Relaxed structures from a DFT study of Al substituting for Si at the coincidence interface of tetragonal MoSi2(110) with Ti-terminated TiN(111)

They can include metastable forms and reference structures, such as a clean host or a free molecule. Learned potentials proposed many of the starting structures, and made any amorphous part.

A periodic cell (AlMo24N27Si47Ti36), relaxed in r2SCAN with the first 30 atoms held:
135
Lattice="9.0347 0 0 4.4959 7.8367 0 1.122 0.6498 23.1592" pbc="T T T"
N 4.575 0.824 18.735
N 7.619 0.826 18.731
N 10.599 6.022 18.735
N 1.582 0.815 18.808
N 3.077 3.427 18.798
N 6.093 3.426 18.796
N 9.101 3.43 18.808
N 4.576 6.045 18.796
N 7.597 6.046 18.795
Ti 10.593 7.781 19.708
Ti 4.598 2.538 19.904
Ti 7.581 2.529 19.942
Ti 9.111 5.201 19.949
Ti 12.098 5.189 19.904
Ti 7.618 7.779 19.949
Ti 13.574 7.781 19.942
Ti 10.602 2.553 20.034
Ti 6.102 5.18 20.008
Si 3.794 1.314 22.154
Si 8.425 1.292 22.162
Si 6.063 2.586 22.18
Si 10.635 5.101 22.154
Si 12.868 6.437 22.18
Si 8.304 6.455 22.191
Mo 10.596 7.782 22.228
Mo 3.839 3.869 22.322
Mo 8.341 3.868 22.303
Mo 6.079 7.775 22.303
Si 10.629 2.568 22.502
Si 6.068 5.16 22.481
Mo 3.845 1.248 1.335
Mo 10.604 5.177 1.335
Si 8.357 6.485 1.303
Si 6.082 7.78 1.35
Si 10.59 7.778 1.297
Mo 8.344 1.244 1.379
Si 1.605 2.575 1.419
Si 6.101 2.56 1.351
Si 3.815 3.854 1.411
Si 8.349 3.868 1.35
Mo 6.106 5.182 1.377
Si 3.83 6.481 1.351
Si 2.731 0.601 3.616
Si 7.232 0.601 3.624
Si 4.959 1.893 3.62
Si 9.471 1.898 3.635
Mo 2.707 3.215 3.627
Mo 7.226 3.212 3.618
Si 4.983 4.529 3.641
Si 9.49 4.533 3.62
Si 7.213 5.82 3.639
Si 11.716 5.821 3.617
Mo 4.954 7.131 3.624
Mo 9.471 7.127 3.607
Mo 3.86 1.264 5.85
Mo 8.353 1.253 5.872
Si 6.107 2.571 5.897
Si 10.64 2.557 5.896
Si 3.835 3.866 5.888
Si 8.336 3.864 5.893
Mo 6.092 5.168 5.891
Mo 10.604 5.168 5.875
Si 8.346 6.495 5.896
Si 12.876 6.476 5.898
Si 6.066 7.766 5.902
Si 10.582 7.77 5.87
Si 7.246 0.608 8.102
Si 9.452 1.882 8.094
Mo 2.725 3.259 8.132
Mo 9.491 7.1 8.134
Al 2.696 0.589 8.169
Si 4.944 1.89 8.163
Mo 7.217 3.211 8.172
Si 4.972 4.518 8.221
Si 9.479 4.517 8.166
Si 7.199 5.814 8.213
Si 11.727 5.819 8.164
Mo 4.928 7.104 8.177
Si 10.616 2.521 10.155
Si 10.62 7.791 10.194
Mo 8.347 1.247 10.361
Mo 3.868 1.256 10.417
Mo 10.602 5.175 10.383
Si 6.129 2.532 10.488
Si 3.767 3.829 10.508
Si 8.408 3.797 10.518
Mo 6.096 5.161 10.455
Si 8.375 6.508 10.461
Si 12.854 6.51 10.491
Si 6.053 7.843 10.513
Ti 10.62 2.569 12.635
Ti 4.609 2.586 12.731
Ti 9.068 5.176 12.719
Ti 12.144 5.175 12.731
Ti 7.575 7.757 12.727
Ti 10.585 7.775 12.668
Ti 7.594 2.581 12.769
Ti 13.622 7.769 12.769
Ti 6.09 5.174 12.971
N 3.085 1.69 13.868
N 6.096 1.693 13.876
N 9.113 1.692 13.877
N 4.57 4.294 13.947
N 7.613 4.296 13.942
N 10.606 4.302 13.867
N 6.085 6.933 13.942
N 9.088 6.909 13.874
N 12.109 6.91 13.877
Ti 4.6 0.818 15.041
Ti 10.604 6.048 15.039
Ti 1.579 0.818 15.095
Ti 7.596 0.814 15.054
Ti 3.084 3.433 15.083
Ti 6.087 3.411 15.135
Ti 9.103 3.43 15.094
Ti 4.559 6.049 15.134
Ti 7.61 6.054 15.133
N 4.569 2.559 16.337
N 7.619 2.56 16.339
N 10.611 2.56 16.337
N 9.107 5.157 16.337
N 12.1 5.155 16.336
N 7.576 7.798 16.338
N 10.593 7.781 16.297
N 13.619 7.8 16.34
N 6.091 5.174 16.378
Ti 6.1 1.706 17.541
Ti 9.076 6.902 17.541
Ti 12.122 6.908 17.54
Ti 3.087 1.689 17.578
Ti 9.104 1.686 17.59
Ti 4.591 4.305 17.62
Ti 7.589 4.3 17.634
Ti 10.608 4.302 17.578
Ti 6.08 6.908 17.634

A periodic cell (AlMo24N27Si47Ti36), relaxed in r2SCAN with the first 30 atoms held:
135
Lattice="9.0347 0 0 4.4959 7.8367 0 1.122 0.6498 23.1592" pbc="T T T"
N 4.575 0.824 18.735
N 7.619 0.826 18.731
N 10.599 6.022 18.735
N 1.582 0.815 18.808
N 3.077 3.427 18.798
N 6.093 3.426 18.796
N 9.101 3.43 18.808
N 4.576 6.045 18.796
N 7.597 6.046 18.795
Ti 10.593 7.781 19.708
Ti 4.598 2.538 19.904
Ti 7.581 2.529 19.942
Ti 9.111 5.201 19.949
Ti 12.098 5.189 19.904
Ti 7.618 7.779 19.949
Ti 13.574 7.781 19.942
Ti 10.602 2.553 20.034
Ti 6.102 5.18 20.008
Si 3.794 1.314 22.154
Si 8.425 1.292 22.162
Si 6.063 2.586 22.18
Si 10.635 5.101 22.154
Si 12.868 6.437 22.18
Si 8.304 6.455 22.191
Mo 10.596 7.782 22.228
Mo 3.839 3.869 22.322
Mo 8.341 3.868 22.303
Mo 6.079 7.775 22.303
Si 10.629 2.568 22.502
Si 6.068 5.16 22.481
Mo 3.845 1.249 1.335
Si 8.349 3.868 1.35
Mo 10.605 5.178 1.335
Si 8.358 6.486 1.303
Si 6.082 7.781 1.35
Si 10.591 7.779 1.296
Mo 8.344 1.246 1.379
Si 1.606 2.575 1.419
Si 6.102 2.561 1.351
Si 3.816 3.855 1.411
Mo 6.107 5.181 1.377
Si 3.83 6.481 1.352
Si 2.732 0.602 3.621
Si 7.233 0.599 3.629
Si 4.96 1.893 3.614
Si 9.472 1.897 3.631
Mo 2.709 3.217 3.627
Mo 7.226 3.212 3.624
Si 4.981 4.531 3.646
Si 9.492 4.534 3.619
Si 7.211 5.822 3.635
Si 11.718 5.822 3.619
Mo 4.954 7.131 3.619
Mo 9.473 7.129 3.607
Mo 3.824 1.243 5.85
Mo 8.362 1.25 5.873
Si 6.116 2.576 5.903
Si 10.629 2.57 5.88
Si 3.84 3.85 5.905
Si 8.339 3.867 5.897
Mo 6.092 5.176 5.891
Mo 10.612 5.174 5.876
Si 8.351 6.48 5.879
Si 12.879 6.479 5.895
Si 6.074 7.77 5.895
Si 10.57 7.783 5.886
Si 7.263 0.619 8.101
Si 9.469 1.894 8.097
Mo 2.689 3.241 8.133
Mo 9.455 7.082 8.135
Si 2.74 0.613 8.165
Al 4.987 1.914 8.166
Mo 7.253 3.237 8.18
Si 4.979 4.526 8.221
Si 9.487 4.523 8.166
Si 7.207 5.822 8.213
Si 11.735 5.825 8.166
Mo 4.965 7.13 8.172
Si 10.596 2.545 10.177
Si 10.6 7.817 10.173
Mo 3.831 1.236 10.418
Mo 8.353 1.243 10.362
Mo 10.61 5.182 10.384
Si 6.124 2.539 10.488
Si 3.77 3.815 10.493
Si 8.4 3.803 10.517
Mo 6.085 5.18 10.456
Si 8.378 6.493 10.478
Si 12.846 6.517 10.491
Si 6.047 7.849 10.515
Ti 10.618 2.564 12.646
Ti 4.606 2.587 12.734
Ti 9.067 5.174 12.723
Ti 12.142 5.172 12.729
Ti 7.571 7.757 12.723
Ti 10.583 7.773 12.657
Ti 7.589 2.577 12.769
Ti 13.62 7.766 12.769
Ti 6.089 5.174 12.972
N 3.084 1.687 13.871
N 6.093 1.69 13.876
N 9.11 1.689 13.878
N 4.568 4.292 13.945
N 7.612 4.293 13.941
N 10.605 4.301 13.867
N 6.084 6.93 13.944
N 9.086 6.909 13.873
N 12.107 6.907 13.875
Ti 4.598 0.816 15.039
Ti 10.604 6.046 15.039
Ti 1.578 0.815 15.097
Ti 7.594 0.811 15.053
Ti 3.083 3.433 15.085
Ti 6.087 3.41 15.135
Ti 9.1 3.428 15.095
Ti 4.558 6.046 15.134
Ti 7.609 6.053 15.133
N 4.569 2.558 16.337
N 7.618 2.559 16.339
N 10.611 2.559 16.337
N 9.107 5.156 16.337
N 12.099 5.155 16.337
N 7.576 7.797 16.338
N 10.592 7.78 16.297
N 13.617 7.799 16.339
N 6.09 5.173 16.377
Ti 6.1 1.705 17.541
Ti 9.075 6.901 17.541
Ti 12.122 6.908 17.54
Ti 3.087 1.688 17.578
Ti 9.103 1.685 17.59
Ti 4.591 4.305 17.62
Ti 7.589 4.3 17.634
Ti 10.608 4.302 17.578
Ti 6.079 6.908 17.634

A periodic cell (AlMo24N27Si47Ti36), relaxed in r2SCAN with the first 30 atoms held:
135
Lattice="9.0347 0 0 4.4959 7.8367 0 1.122 0.6498 23.1592" pbc="T T T"
N 4.575 0.824 18.735
N 7.619 0.826 18.731
N 10.599 6.022 18.735
N 1.582 0.815 18.808
N 3.077 3.427 18.798
N 6.093 3.426 18.796
N 9.101 3.43 18.808
N 4.576 6.045 18.796
N 7.597 6.046 18.795
Ti 10.593 7.781 19.708
Ti 4.598 2.538 19.904
Ti 7.581 2.529 19.942
Ti 9.111 5.201 19.949
Ti 12.098 5.189 19.904
Ti 7.618 7.779 19.949
Ti 13.574 7.781 19.942
Ti 10.602 2.553 20.034
Ti 6.102 5.18 20.008
Si 3.794 1.314 22.154
Si 8.425 1.292 22.162
Si 6.063 2.586 22.18
Si 10.635 5.101 22.154
Si 12.868 6.437 22.18
Si 8.304 6.455 22.191
Mo 10.596 7.782 22.228
Mo 3.839 3.869 22.322
Mo 8.341 3.868 22.303
Mo 6.079 7.775 22.303
Si 10.629 2.568 22.502
Si 6.068 5.16 22.481
Mo 3.845 1.25 1.337
Mo 10.605 5.177 1.337
Si 8.358 6.486 1.301
Si 10.592 7.779 1.296
Mo 8.344 1.246 1.378
Si 1.606 2.576 1.419
Si 6.102 2.561 1.352
Si 3.816 3.855 1.411
Si 8.349 3.868 1.35
Mo 6.107 5.183 1.376
Si 3.831 6.482 1.352
Si 6.082 7.781 1.351
Si 2.734 0.602 3.618
Si 7.235 0.603 3.628
Si 4.962 1.894 3.62
Si 9.471 1.898 3.632
Mo 2.711 3.215 3.631
Mo 7.227 3.211 3.62
Si 4.984 4.531 3.64
Si 9.491 4.535 3.618
Si 7.213 5.822 3.637
Si 11.72 5.825 3.62
Mo 4.954 7.134 3.62
Mo 9.474 7.132 3.605
Mo 3.845 1.251 5.878
Mo 8.356 1.252 5.872
Si 6.106 2.588 5.913
Si 10.629 2.568 5.88
Si 3.833 3.864 5.899
Si 8.34 3.865 5.896
Mo 6.111 5.184 5.865
Mo 10.607 5.175 5.878
Si 8.354 6.483 5.877
Si 12.891 6.472 5.913
Si 6.076 7.773 5.896
Si 10.583 7.774 5.869
Si 7.252 0.612 8.104
Si 9.463 1.892 8.097
Mo 2.695 3.205 8.129
Mo 9.453 7.119 8.135
Si 2.719 0.598 8.167
Si 4.959 1.904 8.161
Mo 7.261 3.199 8.174
Al 4.957 4.515 8.224
Si 9.48 4.523 8.167
Si 7.187 5.807 8.213
Si 11.728 5.816 8.161
Mo 4.962 7.169 8.174
Si 10.596 2.547 10.177
Si 10.621 7.795 10.192
Mo 3.85 1.245 10.379
Mo 8.345 1.244 10.369
Mo 10.605 5.182 10.379
Si 6.118 2.553 10.47
Si 3.773 3.83 10.508
Si 8.402 3.802 10.515
Mo 6.113 5.184 10.495
Si 8.383 6.5 10.474
Si 12.869 6.498 10.47
Si 6.053 7.857 10.515
Ti 10.617 2.562 12.642
Ti 4.605 2.586 12.73
Ti 9.064 5.174 12.721
Ti 12.142 5.172 12.731
Ti 7.571 7.752 12.721
Ti 10.579 7.773 12.666
Ti 7.589 2.579 12.765
Ti 13.62 7.765 12.765
Ti 6.089 5.173 12.988
N 3.083 1.686 13.866
N 6.093 1.691 13.873
N 9.11 1.689 13.877
N 4.565 4.29 13.948
N 7.613 4.292 13.946
N 10.604 4.3 13.866
N 6.083 6.933 13.946
N 9.085 6.907 13.875
N 12.106 6.909 13.874
Ti 4.597 0.816 15.039
Ti 10.602 6.046 15.039
Ti 1.579 0.815 15.096
Ti 7.595 0.812 15.052
Ti 3.082 3.431 15.084
Ti 6.085 3.407 15.137
Ti 9.1 3.429 15.095
Ti 4.556 6.047 15.137
Ti 7.612 6.055 15.136
N 4.568 2.557 16.337
N 7.618 2.558 16.339
N 10.61 2.558 16.338
N 9.107 5.156 16.338
N 12.098 5.154 16.337
N 7.576 7.798 16.338
N 10.592 7.78 16.297
N 13.617 7.8 16.339
N 6.09 5.173 16.379
Ti 6.1 1.704 17.541
Ti 9.075 6.901 17.541
Ti 12.121 6.908 17.541
Ti 3.087 1.688 17.578
Ti 9.103 1.685 17.589
Ti 4.591 4.304 17.62
Ti 7.589 4.3 17.634
Ti 10.608 4.302 17.578
Ti 6.079 6.907 17.634

A periodic cell (AlMo24N27Si47Ti36), relaxed in r2SCAN with the first 30 atoms held:
135
Lattice="9.0347 0 0 4.4959 7.8367 0 1.122 0.6498 23.1592" pbc="T T T"
N 4.575 0.824 18.735
N 7.619 0.826 18.731
N 10.599 6.022 18.735
N 1.582 0.815 18.808
N 3.077 3.427 18.798
N 6.093 3.426 18.796
N 9.101 3.43 18.808
N 4.576 6.045 18.796
N 7.597 6.046 18.795
Ti 10.593 7.781 19.708
Ti 4.598 2.538 19.904
Ti 7.581 2.529 19.942
Ti 9.111 5.201 19.949
Ti 12.098 5.189 19.904
Ti 7.618 7.779 19.949
Ti 13.574 7.781 19.942
Ti 10.602 2.553 20.034
Ti 6.102 5.18 20.008
Si 3.794 1.314 22.154
Si 8.425 1.292 22.162
Si 6.063 2.586 22.18
Si 10.635 5.101 22.154
Si 12.868 6.437 22.18
Si 8.304 6.455 22.191
Mo 10.596 7.782 22.228
Mo 3.839 3.869 22.322
Mo 8.341 3.868 22.303
Mo 6.079 7.775 22.303
Si 10.629 2.568 22.502
Si 6.068 5.16 22.481
Mo 3.845 1.25 1.337
Mo 10.605 5.177 1.337
Si 8.357 6.486 1.303
Si 10.591 7.779 1.295
Mo 8.344 1.246 1.378
Si 1.606 2.576 1.418
Si 6.102 2.562 1.353
Si 3.817 3.856 1.411
Si 8.349 3.868 1.351
Mo 6.107 5.183 1.376
Si 3.832 6.483 1.353
Si 6.083 7.781 1.351
Si 2.732 0.601 3.623
Si 7.232 0.602 3.627
Si 4.961 1.893 3.617
Si 9.472 1.899 3.628
Mo 2.711 3.215 3.63
Mo 7.225 3.216 3.621
Si 4.986 4.533 3.643
Si 9.489 4.535 3.623
Si 7.212 5.822 3.638
Si 11.718 5.825 3.617
Mo 4.958 7.131 3.621
Mo 9.47 7.13 3.606
Mo 8.337 1.241 5.842
Mo 3.847 1.254 5.88
Si 6.107 2.576 5.899
Si 10.643 2.577 5.878
Si 3.84 3.869 5.892
Si 8.342 3.85 5.915
Mo 6.097 5.177 5.891
Mo 10.61 5.177 5.88
Si 8.352 6.483 5.878
Si 12.88 6.48 5.899
Si 6.064 7.784 5.915
Si 10.582 7.774 5.872
Si 7.277 0.627 8.107
Al 9.482 1.904 8.071
Mo 2.752 3.239 8.139
Mo 9.464 7.127 8.133
Si 2.727 0.607 8.171
Si 4.973 1.907 8.165
Mo 7.191 3.24 8.182
Si 4.979 4.529 8.222
Si 9.491 4.527 8.171
Si 7.212 5.822 8.215
Si 11.736 5.828 8.165
Mo 4.962 7.089 8.182
Si 10.604 2.554 10.171
Si 10.623 7.799 10.189
Mo 3.857 1.248 10.382
Mo 8.335 1.24 10.395
Mo 10.609 5.189 10.382
Si 6.124 2.54 10.49
Si 3.773 3.831 10.511
Si 8.405 3.794 10.5
Mo 6.101 5.178 10.46
Si 8.383 6.501 10.48
Si 12.858 6.513 10.491
Si 6.046 7.867 10.5
Ti 10.62 2.563 12.641
Ti 4.606 2.586 12.732
Ti 9.064 5.173 12.72
Ti 12.142 5.173 12.733
Ti 7.57 7.752 12.719
Ti 10.58 7.773 12.666
Ti 7.591 2.578 12.77
Ti 13.621 7.767 12.77
Ti 6.088 5.172 12.973
N 3.084 1.686 13.866
N 6.094 1.691 13.877
N 9.111 1.69 13.879
N 4.567 4.291 13.945
N 7.611 4.294 13.943
N 10.605 4.301 13.866
N 6.085 6.93 13.943
N 9.084 6.907 13.873
N 12.106 6.909 13.877
Ti 4.597 0.815 15.039
Ti 10.602 6.046 15.04
Ti 1.58 0.816 15.096
Ti 7.595 0.812 15.055
Ti 3.083 3.431 15.083
Ti 6.085 3.41 15.136
Ti 9.102 3.429 15.095
Ti 4.558 6.046 15.136
Ti 7.611 6.054 15.133
N 4.569 2.557 16.336
N 7.618 2.559 16.339
N 10.611 2.558 16.337
N 9.107 5.156 16.337
N 12.099 5.154 16.336
N 7.576 7.797 16.338
N 10.592 7.78 16.297
N 13.618 7.799 16.339
N 6.09 5.173 16.377
Ti 6.1 1.705 17.541
Ti 9.075 6.901 17.542
Ti 12.121 6.908 17.541
Ti 3.086 1.688 17.578
Ti 9.103 1.685 17.589
Ti 4.591 4.304 17.62
Ti 7.589 4.3 17.634
Ti 10.608 4.301 17.578
Ti 6.079 6.907 17.634

A periodic cell (AlMo24N27Si47Ti36), relaxed in r2SCAN with the first 30 atoms held:
135
Lattice="9.0347 0 0 4.4959 7.8367 0 1.122 0.6498 23.1592" pbc="T T T"
N 4.575 0.824 18.735
N 7.619 0.826 18.731
N 10.599 6.022 18.735
N 1.582 0.815 18.808
N 3.077 3.427 18.798
N 6.093 3.426 18.796
N 9.101 3.43 18.808
N 4.576 6.045 18.796
N 7.597 6.046 18.795
Ti 10.593 7.781 19.708
Ti 4.598 2.538 19.904
Ti 7.581 2.529 19.942
Ti 9.111 5.201 19.949
Ti 12.098 5.189 19.904
Ti 7.618 7.779 19.949
Ti 13.574 7.781 19.942
Ti 10.602 2.553 20.034
Ti 6.102 5.18 20.008
Si 3.794 1.314 22.154
Si 8.425 1.292 22.162
Si 6.063 2.586 22.18
Si 10.635 5.101 22.154
Si 12.868 6.437 22.18
Si 8.304 6.455 22.191
Mo 10.596 7.782 22.228
Mo 3.839 3.869 22.322
Mo 8.341 3.868 22.303
Mo 6.079 7.775 22.303
Si 10.629 2.568 22.502
Si 6.068 5.16 22.481
Mo 3.844 1.248 1.337
Mo 10.603 5.178 1.337
Si 8.357 6.485 1.301
Si 10.59 7.778 1.296
Mo 8.343 1.245 1.378
Si 1.604 2.574 1.419
Si 6.101 2.561 1.352
Si 3.814 3.854 1.41
Si 8.348 3.867 1.351
Mo 6.106 5.182 1.376
Si 3.83 6.481 1.352
Si 6.081 7.78 1.351
Si 2.728 0.601 3.622
Si 7.232 0.601 3.626
Si 4.956 1.893 3.616
Si 9.469 1.896 3.634
Mo 2.706 3.212 3.625
Mo 7.225 3.21 3.62
Si 4.98 4.529 3.642
Si 9.487 4.531 3.622
Si 7.21 5.821 3.634
Si 11.716 5.821 3.616
Mo 4.952 7.133 3.62
Mo 9.469 7.129 3.611
Mo 3.838 1.257 5.878
Mo 8.358 1.253 5.872
Si 6.103 2.569 5.897
Si 10.627 2.567 5.88
Si 3.831 3.864 5.887
Si 8.322 3.873 5.912
Mo 6.071 5.162 5.864
Mo 10.608 5.167 5.878
Si 8.353 6.483 5.888
Si 12.873 6.479 5.897
Si 6.074 7.755 5.912
Si 10.58 7.772 5.871
Si 7.249 0.611 8.104
Si 9.461 1.892 8.097
Mo 2.725 3.223 8.134
Mo 9.482 7.136 8.132
Si 2.723 0.6 8.164
Si 4.963 1.906 8.165
Mo 7.217 3.174 8.174
Si 4.989 4.534 8.22
Si 9.483 4.527 8.164
Al 7.218 5.825 8.209
Si 11.731 5.82 8.165
Mo 4.918 7.144 8.174
Si 10.59 2.545 10.176
Si 10.615 7.793 10.195
Mo 3.845 1.25 10.38
Mo 8.351 1.249 10.369
Mo 10.605 5.176 10.38
Si 6.12 2.525 10.487
Si 3.762 3.824 10.507
Si 8.377 3.818 10.495
Mo 6.066 5.158 10.493
Si 8.368 6.492 10.478
Si 12.844 6.515 10.487
Si 6.054 7.829 10.495
Ti 10.624 2.566 12.645
Ti 4.609 2.59 12.729
Ti 9.069 5.174 12.722
Ti 12.147 5.173 12.729
Ti 7.573 7.756 12.722
Ti 10.586 7.777 12.665
Ti 7.592 2.58 12.765
Ti 13.623 7.767 12.765
Ti 6.091 5.174 12.986
N 3.087 1.688 13.867
N 6.096 1.693 13.875
N 9.114 1.692 13.878
N 4.569 4.291 13.949
N 7.616 4.294 13.944
N 10.608 4.302 13.867
N 6.087 6.934 13.944
N 9.088 6.909 13.874
N 12.109 6.91 13.875
Ti 4.6 0.819 15.039
Ti 10.606 6.047 15.039
Ti 1.581 0.817 15.096
Ti 7.598 0.814 15.052
Ti 3.085 3.432 15.085
Ti 6.089 3.409 15.136
Ti 9.103 3.43 15.095
Ti 4.56 6.05 15.136
Ti 7.614 6.056 15.136
N 4.57 2.558 16.337
N 7.62 2.559 16.339
N 10.612 2.559 16.338
N 9.109 5.157 16.338
N 12.1 5.155 16.337
N 7.578 7.799 16.338
N 10.594 7.781 16.296
N 13.619 7.801 16.339
N 6.092 5.174 16.379
Ti 6.101 1.705 17.541
Ti 9.076 6.902 17.541
Ti 12.122 6.908 17.54
Ti 3.087 1.688 17.579
Ti 9.104 1.685 17.59
Ti 4.592 4.305 17.619
Ti 7.59 4.3 17.634
Ti 10.609 4.302 17.578
Ti 6.08 6.908 17.634

A periodic cell (AlMo24N27Si47Ti36), relaxed in r2SCAN with the first 30 atoms held:
135
Lattice="9.0347 0 0 4.4959 7.8367 0 1.122 0.6498 23.1592" pbc="T T T"
N 4.575 0.824 18.735
N 7.619 0.826 18.731
N 10.599 6.022 18.735
N 1.582 0.815 18.808
N 3.077 3.427 18.798
N 6.093 3.426 18.796
N 9.101 3.43 18.808
N 4.576 6.045 18.796
N 7.597 6.046 18.795
Ti 10.593 7.781 19.708
Ti 4.598 2.538 19.904
Ti 7.581 2.529 19.942
Ti 9.111 5.201 19.949
Ti 12.098 5.189 19.904
Ti 7.618 7.779 19.949
Ti 13.574 7.781 19.942
Ti 10.602 2.553 20.034
Ti 6.102 5.18 20.008
Si 3.794 1.314 22.154
Si 8.425 1.292 22.162
Si 6.063 2.586 22.18
Si 10.635 5.101 22.154
Si 12.868 6.437 22.18
Si 8.304 6.455 22.191
Mo 10.596 7.782 22.228
Mo 3.839 3.869 22.322
Mo 8.341 3.868 22.303
Mo 6.079 7.775 22.303
Si 10.629 2.568 22.502
Si 6.068 5.16 22.481
Mo 3.844 1.248 1.337
Mo 10.603 5.178 1.337
Si 8.356 6.485 1.301
Si 10.589 7.778 1.295
Mo 8.343 1.245 1.378
Si 1.605 2.575 1.418
Si 6.1 2.56 1.352
Si 3.815 3.855 1.411
Si 8.347 3.867 1.351
Mo 6.106 5.182 1.376
Si 3.83 6.481 1.352
Si 6.081 7.78 1.351
Si 2.73 0.602 3.619
Si 7.231 0.6 3.622
Si 4.958 1.895 3.62
Si 9.471 1.897 3.632
Mo 2.71 3.214 3.625
Mo 7.222 3.213 3.621
Si 4.982 4.53 3.645
Si 9.489 4.531 3.619
Si 7.208 5.819 3.637
Si 11.719 5.821 3.62
Mo 4.954 7.128 3.621
Mo 9.469 7.129 3.611
Mo 8.376 1.263 5.841
Mo 3.836 1.255 5.879
Si 6.116 2.559 5.916
Si 10.627 2.567 5.883
Si 3.833 3.864 5.888
Si 8.333 3.865 5.896
Mo 6.086 5.169 5.89
Mo 10.606 5.165 5.879
Si 8.346 6.478 5.882
Si 12.871 6.494 5.916
Si 6.073 7.767 5.896
Si 10.568 7.765 5.867
Al 7.231 0.599 8.075
Si 9.436 1.877 8.1
Mo 2.713 3.216 8.131
Mo 9.427 7.104 8.14
Si 2.711 0.598 8.165
Si 4.955 1.898 8.168
Mo 7.219 3.255 8.18
Si 4.965 4.52 8.222
Si 9.476 4.516 8.165
Si 7.198 5.813 8.214
Si 11.721 5.816 8.168
Mo 4.989 7.104 8.18
Si 10.587 2.543 10.172
Si 10.608 7.788 10.188
Mo 3.838 1.248 10.381
Mo 8.361 1.254 10.394
Mo 10.601 5.171 10.381
Si 6.127 2.517 10.472
Si 3.76 3.822 10.511
Si 8.389 3.806 10.514
Mo 6.077 5.163 10.46
Si 8.369 6.492 10.479
Si 12.841 6.525 10.472
Si 6.049 7.844 10.514
Ti 10.623 2.566 12.645
Ti 4.609 2.588 12.727
Ti 9.068 5.175 12.723
Ti 12.145 5.174 12.728
Ti 7.573 7.755 12.723
Ti 10.585 7.776 12.664
Ti 7.593 2.579 12.77
Ti 13.622 7.768 12.77
Ti 6.09 5.174 12.973
N 3.087 1.688 13.867
N 6.095 1.693 13.875
N 9.114 1.692 13.882
N 4.569 4.292 13.945
N 7.614 4.295 13.944
N 10.608 4.302 13.867
N 6.087 6.932 13.943
N 9.088 6.909 13.873
N 12.108 6.909 13.875
Ti 4.599 0.818 15.039
Ti 10.605 6.046 15.039
Ti 1.581 0.817 15.097
Ti 7.596 0.813 15.052
Ti 3.085 3.433 15.084
Ti 6.088 3.41 15.134
Ti 9.103 3.43 15.096
Ti 4.56 6.048 15.135
Ti 7.611 6.054 15.134
N 4.57 2.558 16.336
N 7.619 2.559 16.339
N 10.612 2.559 16.338
N 9.108 5.157 16.338
N 12.1 5.155 16.336
N 7.578 7.798 16.338
N 10.593 7.781 16.297
N 13.619 7.8 16.339
N 6.091 5.174 16.377
Ti 6.101 1.706 17.54
Ti 9.075 6.902 17.541
Ti 12.122 6.908 17.54
Ti 3.087 1.689 17.578
Ti 9.104 1.685 17.59
Ti 4.591 4.305 17.619
Ti 7.589 4.3 17.634
Ti 10.609 4.302 17.578
Ti 6.08 6.908 17.634
